Relaxed structures: Fm-3m KCl(100) on I-4 Cu2ZnGeTe4(001)

4 cells of KCl(100) on 2 of Cu2ZnGeTe4(001), with [01-1] along [110]; the film is strained by −4.0% and −4.0% in the plane and +0.8% along its normal. The learned potential PET-MAD placed the film on the substrate, for up to three pairs of terminations. DFT then relaxed up to 6 Å on each side of the interface, with the rest of the substrate held and the rest of the film rigid, and the same atoms of each slab alone.

The interface (24 Cl, 16 Cu, 8 Ge, 24 K, 32 Te and 8 Zn atoms), relaxed in r2SCAN+rVV10:
112
Lattice="5.9938 5.9938 0 -5.9938 5.9938 0 0 0 53.76" pbc="T T F"
Ge 1.368 9.97 6.717
Te 1.425 7.291 6.827
Te 1.09 2.091 7.042
Te -1.348 10.322 7.027
Te -1.075 3.926 7.053
Cu 3.636 6.529 7.838
Zn 0.06 0.183 8.53
Cu 2.967 3.017 8.537
Zn -0.08 5.886 8.547
Cu 2.914 8.94 8.461
Te -1.522 7.536 9.997
Te 1.458 10.464 10.005
Te -1.576 1.617 10.126
Te 1.525 4.445 10.091
Cu 0 2.997 11.568
Ge -2.997 5.994 11.568
Ge 2.997 5.994 11.568
Cu 0 8.991 11.568
Te 1.432 1.493 13.075
Te -1.432 4.501 13.075
Te 1.432 7.486 13.075
Te -1.432 10.495 13.075
Cu 0 0 14.55
Zn -2.997 2.997 14.55
Zn 2.997 2.997 14.55
Cu 0 5.994 14.55
Te -4.501 4.562 16.025
Te 1.493 4.562 16.025
Te -1.493 7.426 16.025
Te 4.501 7.426 16.025
Ge 0 2.997 17.533
Cu -2.997 5.994 17.533
Cu 2.997 5.994 17.533
Ge 0 8.991 17.533
Te -1.565 4.489 19.04
Te 4.429 4.489 19.04
Te -4.429 7.498 19.04
Te 1.565 7.498 19.04
Zn 0 0 20.515
Cu -2.997 2.997 20.515
Cu 2.997 2.997 20.515
Zn 0 5.994 20.515
Te -1.504 1.565 21.99
Te 1.504 4.429 21.99
Te -1.504 7.559 21.99
Te 1.504 10.423 21.99
Cu 0 2.997 23.498
Ge -2.997 5.994 23.498
Ge 2.997 5.994 23.498
Cu 0 8.991 23.498
Te -1.382 10.527 24.942
Te 1.454 1.528 24.985
Te -1.435 4.482 24.993
Te 1.423 7.485 25.024
Cu 0.011 0.021 26.454
Cu -0.086 5.995 26.512
Zn -2.903 9.039 26.465
Zn -3.03 3.1 26.579
Te 1.481 4.515 27.917
Te 4.379 7.344 27.956
Te -1.417 7.567 27.962
Te 1.267 10.437 27.983
Ge 0.738 2.141 28.777
Cu -3.492 6.468 29.026
K 0.027 5.977 31.086
K 2.953 8.91 31.079
Cl 0.042 2.902 31.194
Cl -3.029 5.968 31.288
K -2.884 9.033 31.29
K -0.092 11.817 31.336
Cl 2.962 5.974 31.518
Cl 0.036 8.891 31.552
Cl -0.034 5.907 34.39
Cl -3.01 8.933 34.437
Cl 3.013 8.957 34.39
K -0.005 2.934 34.463
K -3.011 5.941 34.471
K 2.965 5.955 34.522
K 0.008 8.91 34.54
Cl -0.011 11.931 34.453
Cl -0.018 2.942 37.607
Cl -3.015 5.939 37.607
K -0.018 5.939 37.607
Cl 2.979 5.939 37.607
K -3.015 8.935 37.607
Cl -0.018 8.935 37.607
K 2.979 8.935 37.607
K -0.018 11.932 37.607
K -0.018 2.942 40.753
K -3.015 5.939 40.753
Cl -0.018 5.939 40.753
K 2.979 5.939 40.753
Cl -3.015 8.935 40.753
K -0.018 8.935 40.753
Cl 2.979 8.935 40.753
Cl -0.018 11.932 40.753
Cl -0.01 2.948 43.9
Cl -3.007 5.945 43.9
K -0.009 5.945 43.899
Cl 2.986 5.945 43.9
K -3.006 8.942 43.899
Cl -0.011 8.942 43.9
K 2.988 8.942 43.899
K -0.009 11.939 43.899
K -0.015 2.946 47.022
K -3.012 5.943 47.022
Cl -0.015 5.944 47.047
K 2.982 5.943 47.022
Cl -3.012 8.94 47.047
K -0.015 8.94 47.022
Cl 2.982 8.94 47.047
Cl -0.015 11.937 47.047

The strained slab of Fm-3m KCl(100) alone (24 Cl and 24 K atoms), relaxed in r2SCAN+rVV10:
48
Lattice="5.9938 5.9938 0 -5.9938 5.9938 0 0 0 28.8" pbc="T T F"
Cl -0.018 2.955 6.547
Cl -3.017 5.955 6.538
Cl 2.976 5.953 6.535
Cl -0.019 8.949 6.539
K -0.021 5.951 6.559
K -3.015 8.95 6.567
K 2.979 8.951 6.556
K -0.021 11.945 6.576
K -0.02 2.948 9.676
K -3.02 5.947 9.675
Cl -0.025 5.944 9.68
K 2.972 5.949 9.683
Cl -3.019 8.944 9.688
K -0.019 8.94 9.685
Cl 2.975 8.945 9.681
Cl -0.024 11.939 9.692
Cl -0.028 2.946 12.825
Cl -3.025 5.943 12.825
K -0.028 5.943 12.825
Cl 2.969 5.943 12.825
K -3.025 8.94 12.825
Cl -0.028 8.94 12.825
K 2.969 8.94 12.825
K -0.028 11.937 12.825
K -0.028 2.946 15.971
K -3.025 5.943 15.971
Cl -0.028 5.943 15.971
K 2.969 5.943 15.971
Cl -3.025 8.94 15.971
K -0.028 8.94 15.971
Cl 2.969 8.94 15.971
Cl -0.028 11.937 15.971
Cl -0.02 2.953 19.118
Cl -3.017 5.949 19.118
K -0.019 5.95 19.118
Cl 2.977 5.949 19.118
K -3.016 8.947 19.118
Cl -0.02 8.946 19.118
K 2.978 8.947 19.118
K -0.019 11.943 19.118
K -0.025 2.951 22.241
K -3.022 5.948 22.241
K 2.972 5.948 22.241
K -0.025 8.945 22.241
Cl -0.025 5.948 22.265
Cl -3.021 8.945 22.265
Cl 2.972 8.945 22.265
Cl -0.025 11.942 22.265
